Relaxed structures: Fm-3m NaCl(100) on P63/mmc MoS2(0001)

3 cells of NaCl(100) on 5 of MoS2(0001), with [001] along [1-100]; the film is strained by −0.9% and −4.7% in the plane and +1.3% along its normal. The learned potential PET-MAD placed the film on the substrate, for up to three pairs of terminations. DFT then relaxed up to 6 Å on each side of the interface, with the rest of the substrate held and the rest of the film rigid, and the same atoms of each slab alone.

The interface (21 Cl, 20 Mo, 21 Na and 40 S atoms), relaxed in r2SCAN+rVV10:
102
Lattice="0 5.4989 0 -7.9369 -2.7494 0 0 0 56" pbc="T T F"
S -6.351 -1.832 7.078
S -4.763 0.918 7.078
S -1.589 0.918 7.078
S -3.176 3.667 7.078
S -0.001 3.667 7.078
Mo -4.764 -0.916 8.634
Mo -6.352 1.833 8.634
Mo -3.177 1.833 8.634
Mo -0.002 1.833 8.634
Mo -1.59 4.583 8.634
S -6.352 -1.831 10.19
S -4.764 0.918 10.19
S -1.589 0.918 10.19
S -3.177 3.668 10.19
S -0.002 3.668 10.19
S -4.762 -0.916 13.239
S -6.349 1.833 13.239
S -3.175 1.833 13.239
S 0 1.833 13.239
S -1.587 4.582 13.239
Mo -6.349 -1.833 14.795
Mo -4.762 0.916 14.795
Mo -1.587 0.916 14.795
Mo -3.175 3.666 14.795
Mo 0 3.666 14.795
S -4.762 -0.916 16.351
S -6.349 1.833 16.351
S -3.175 1.833 16.351
S 0 1.833 16.351
S -1.587 4.582 16.351
S -6.349 -1.833 19.44
S -4.762 0.916 19.44
S -1.587 0.916 19.44
S -3.175 3.666 19.44
S 0 3.666 19.44
Mo -4.762 -0.916 20.996
Mo -6.349 1.833 20.996
Mo -3.175 1.833 20.996
Mo 0 1.833 20.996
Mo -1.587 4.582 20.996
S -6.349 -1.833 22.552
S -4.762 0.916 22.552
S -1.587 0.916 22.552
S -3.175 3.666 22.552
S 0 3.666 22.552
S -7.934 -0.914 25.581
S -4.757 -0.916 25.583
S -6.345 1.837 25.582
S -3.172 1.832 25.584
S -1.585 4.582 25.582
Mo -6.346 -1.828 27.137
Mo -7.934 0.919 27.137
Mo -4.76 0.915 27.139
Mo -1.583 0.914 27.138
Mo -3.172 3.662 27.141
S -7.935 -0.909 28.691
S -4.757 -0.915 28.695
S -6.346 1.844 28.692
S -3.169 1.827 28.692
S -1.586 4.58 28.694
Cl -5.966 0.452 31.991
Na -3.319 0.49 32.038
Cl -0.673 0.462 31.99
Na -5.966 3.204 32.027
Cl -3.319 3.241 31.959
Na -0.674 3.213 32.048
Na -5.967 0.462 34.788
Cl -3.318 0.478 34.818
Na -0.67 0.466 34.786
Cl -5.963 3.213 34.818
Na -3.32 3.231 34.775
Cl -0.676 3.217 34.822
Cl -5.966 0.47 37.615
Na -3.32 0.47 37.615
Cl -0.675 0.47 37.615
Na -5.966 3.219 37.615
Cl -3.32 3.219 37.615
Na -0.675 3.219 37.615
Na -5.966 0.47 40.428
Cl -3.32 0.47 40.428
Na -0.675 0.47 40.428
Cl -5.966 3.219 40.428
Na -3.32 3.219 40.428
Cl -0.675 3.219 40.428
Cl -5.966 0.47 43.241
Na -3.32 0.47 43.241
Cl -0.675 0.47 43.241
Na -5.966 3.219 43.241
Cl -3.32 3.219 43.241
Na -0.675 3.219 43.241
Cl -3.313 0.471 46.038
Cl -5.959 3.221 46.038
Cl -0.668 3.221 46.038
Na -5.956 0.477 46.072
Na -0.665 0.477 46.072
Na -3.311 3.226 46.072
Na -3.316 0.473 48.806
Na -5.961 3.222 48.806
Na -0.67 3.222 48.806
Cl -5.961 0.471 48.922
Cl -0.67 0.471 48.922
Cl -3.315 3.221 48.922

The strained slab of Fm-3m NaCl(100) alone (21 Cl and 21 Na atoms), relaxed in r2SCAN+rVV10:
42
Lattice="0 5.4989 0 -7.9369 -2.7494 0 0 0 30.24" pbc="T T F"
Cl -5.961 0.468 6.629
Cl -0.668 0.469 6.634
Cl -3.315 3.216 6.636
Na -5.961 3.22 6.75
Na -3.316 0.469 6.754
Na -0.669 3.22 6.752
Na -5.961 0.469 9.455
Cl -3.318 0.465 9.509
Na -0.67 0.468 9.469
Cl -5.963 3.216 9.507
Na -3.32 3.215 9.475
Cl -0.672 3.216 9.51
Cl -5.966 0.47 12.305
Na -3.32 0.47 12.305
Cl -0.675 0.47 12.305
Na -5.966 3.219 12.305
Cl -3.32 3.219 12.305
Na -0.675 3.219 12.305
Na -5.966 0.47 15.118
Cl -3.32 0.47 15.118
Na -0.675 0.47 15.118
Cl -5.966 3.219 15.118
Na -3.32 3.219 15.118
Cl -0.675 3.219 15.118
Cl -5.966 0.47 17.931
Na -3.32 0.47 17.931
Cl -0.675 0.47 17.931
Na -5.966 3.219 17.931
Cl -3.32 3.219 17.931
Na -0.675 3.219 17.931
Cl -3.313 0.471 20.728
Cl -5.959 3.221 20.728
Cl -0.668 3.221 20.728
Na -5.956 0.477 20.762
Na -0.665 0.477 20.762
Na -3.311 3.226 20.762
Na -3.316 0.473 23.496
Na -5.961 3.222 23.496
Na -0.67 3.222 23.496
Cl -5.961 0.471 23.611
Cl -0.67 0.471 23.611
Cl -3.315 3.221 23.611
